Relaxed structures: Pm-3m Ni3Ge(110) on Pnma GeSe(100)

4 cells of Ni3Ge(110) on 4 of GeSe(100), with [1-11] along [011]; the film is strained by +1.6% and −3.0% in the plane and +0.6% along its normal. The learned potential PET-MAD placed the film on the substrate, for up to three pairs of terminations. DFT then relaxed up to 6 Å on each side of the interface, with the rest of the substrate held and the rest of the film rigid, and the same atoms of each slab alone.

The strained slab of Pm-3m Ni3Ge(110) alone (20 Ge and 60 Ni atoms), relaxed in r2SCAN+rVV10:
80
Lattice="3.7854 4.5711 0 -7.5709 9.1422 0 0 0 25.6" pbc="T T F"
Ni -1.717 2.653 7.28
Ni 0.682 3.217 7.28
Ni 3.015 3.796 7.28
Ni -2.663 6.082 7.28
Ni -0.265 6.645 7.28
Ni -5.943 8.931 7.28
Ni -3.61 9.51 7.28
Ni -1.211 10.074 7.28
Ge -0.044 1.221 8.304
Ge -0.99 4.649 8.304
Ge -1.937 8.078 8.304
Ge -2.883 11.506 8.304
Ni -3.356 4.078 8.403
Ni 1.375 5.221 8.403
Ni -4.303 7.506 8.403
Ni -5.249 10.935 8.403
Ni -1.698 2.65 9.67
Ni 0.665 3.22 9.671
Ni 3.034 3.793 9.67
Ni -2.644 6.079 9.67
Ni -0.282 6.648 9.671
Ni -5.96 8.934 9.671
Ni -3.591 9.507 9.67
Ni -1.228 10.077 9.671
Ni -0.044 1.221 10.873
Ge -3.356 4.078 10.891
Ni -0.99 4.649 10.873
Ge 1.376 5.22 10.891
Ge -4.302 7.506 10.891
Ni -1.936 8.078 10.873
Ge -5.248 10.934 10.891
Ni -2.883 11.506 10.873
Ni -1.701 2.649 12.145
Ni 0.667 3.221 12.145
Ni 3.031 3.791 12.145
Ni -2.647 6.077 12.145
Ni -0.279 6.649 12.145
Ni -5.957 8.935 12.145
Ni -3.593 9.505 12.145
Ni -1.226 10.078 12.145
Ge -0.043 1.22 13.385
Ni -3.355 4.077 13.385
Ge -0.989 4.649 13.385
Ni 1.377 5.22 13.385
Ni -4.302 7.506 13.385
Ge -1.936 8.077 13.385
Ni -5.248 10.934 13.385
Ge -2.882 11.505 13.385
Ni -1.7 2.65 14.632
Ni 0.668 3.221 14.634
Ni 3.032 3.793 14.632
Ni -2.646 6.078 14.632
Ni -0.279 6.649 14.634
Ni -5.957 8.935 14.634
Ni -3.592 9.507 14.632
Ni -1.225 10.078 14.634
Ni -0.044 1.222 15.858
Ge -3.355 4.077 15.868
Ni -0.99 4.65 15.858
Ge 1.377 5.22 15.868
Ge -4.302 7.506 15.868
Ni -1.936 8.079 15.858
Ge -5.248 10.934 15.868
Ni -2.883 11.507 15.858
Ni -1.695 2.652 17.16
Ni 0.656 3.219 17.162
Ni 3.037 3.795 17.16
Ni -2.641 6.081 17.16
Ni -0.291 6.647 17.162
Ni -5.969 8.933 17.162
Ni -3.587 9.509 17.16
Ni -1.237 10.076 17.162
Ge -0.047 1.221 18.3
Ni -3.359 4.079 18.283
Ge -0.993 4.649 18.3
Ni 1.373 5.221 18.283
Ni -4.305 7.507 18.283
Ge -1.94 8.078 18.3
Ni -5.252 10.935 18.283
Ge -2.886 11.506 18.3
